Relaxed structures from a DFT study of gaseous AsCl2(SH); name: dichloro(sulfanyl)arsine

They can include metastable forms and fragments. An ion may have rearranged or come apart. Learned potentials proposed many of the starting structures.

The neutral form of AsCl2(SH) (1 As, 2 Cl, 1 H and 1 S atoms, singlet), relaxed in ωB97X-D3(BJ):
5
pbc="F F F"
As -0.855 -0.136 0.004
Cl -0.824 0.154 -2.137
Cl -0.695 1.945 0.61
S 1.262 -0.762 0.132
H 1.112 -1.202 1.39

The cation of AsCl2(SH) (1 As, 2 Cl, 1 H and 1 S atoms, charge +1, doublet), relaxed in ωB97X-D3(BJ):
5
pbc="F F F"
As -0.703 -0.025 -0.207
Cl -0.718 0.284 -2.262
Cl -0.662 1.833 0.743
S 1.09 -1.159 0.2
H 0.994 -0.933 1.526

The anion of AsCl2(SH) (1 As, 2 Cl, 1 H and 1 S atoms, charge -1, doublet), relaxed in ωB97X-D3(BJ):
5
pbc="F F F"
As -0.627 0.682 -0.321
Cl -0.618 -1.182 -2.018
Cl -0.538 2.377 1.401
S 0.864 -0.429 0.902
H 0.919 -1.449 0.036

The neutral form of AsCl(SH) (1 As, 1 Cl, 1 H and 1 S atoms, doublet), relaxed in ωB97X-D3(BJ):
4
pbc="F F F"
As -0.992 0.231 0.379
Cl 0.023 1.759 1.517
S 0.826 -0.525 -0.613
H 0.143 -1.465 -1.283

The cation of AsCl(SH) (1 As, 1 Cl, 1 H and 1 S atoms, charge +1, singlet), relaxed in ωB97X-D3(BJ):
4
pbc="F F F"
As -0.891 0.33 0.337
Cl 0.122 1.713 1.505
S 0.77 -0.598 -0.565
H -0.002 -1.446 -1.277

The anion of AsCl(SH) (1 As, 1 Cl, 1 H and 1 S atoms, charge -1, singlet), relaxed in ωB97X-D3(BJ):
4
pbc="F F F"
As -1.081 0.176 0.665
Cl 0.269 2.017 0.984
S 0.412 -1.246 -0.169
H 0.4 -0.946 -1.48
